Relaxed crystal structures

BeSiN2 (Cc), relaxed in r2SCAN:
{"group": "Cc", "cell": {"a": 7.325, "b": 5.689, "c": 4.683, "beta": 130.27}, "sites": [["Si", "4a", 0.144, 0.1424, 0.144], ["Be", "4a", 0.8504, 0.8473, 0.8523], ["N", "4a", 0.1629, 0.148, 0.5341], ["N", "4a", 0.8479, 0.8384, 0.2209]]}

BeSiN2 (P21/c), relaxed in r2SCAN:
{"group": "P2_1/c", "cell": {"a": 4.865, "b": 5.719, "c": 4.984, "beta": 90.46}, "sites": [["Si", "4e", 0.8268, 0.1331, 0.0875], ["Be", "4e", 0.3311, 0.133, 0.4138], ["N", "4e", 0.1932, 0.1316, 0.0895], ["N", "4e", 0.6953, 0.1351, 0.4064]]}

BeSiN2 (Cmmm), relaxed in r2SCAN:
{"group": "Cmmm", "cell": {"a": 7.036, "b": 6.85, "c": 2.861}, "sites": [["Si", "4g", 0.1747, 0, 0], ["Be", "4j", 0, 0.3284, 0.5], ["N", "4i", 0, 0.1865, 0], ["N", "4h", 0.3114, 0, 0.5]]}

SiBN2 (P21/c), relaxed in r2SCAN:
{"group": "P2_1/c", "cell": {"a": 5.366, "b": 4.57, "c": 7.562, "beta": 108.8}, "sites": [["Si", "4e", 0.0847, 0.0188, 0.1635], ["B", "4e", 0.6179, 1.0204, 0.2566], ["N", "4e", 0.1365, 0.3788, 0.2339], ["N", "4e", 0.3888, 0.8404, 0.2446]]}
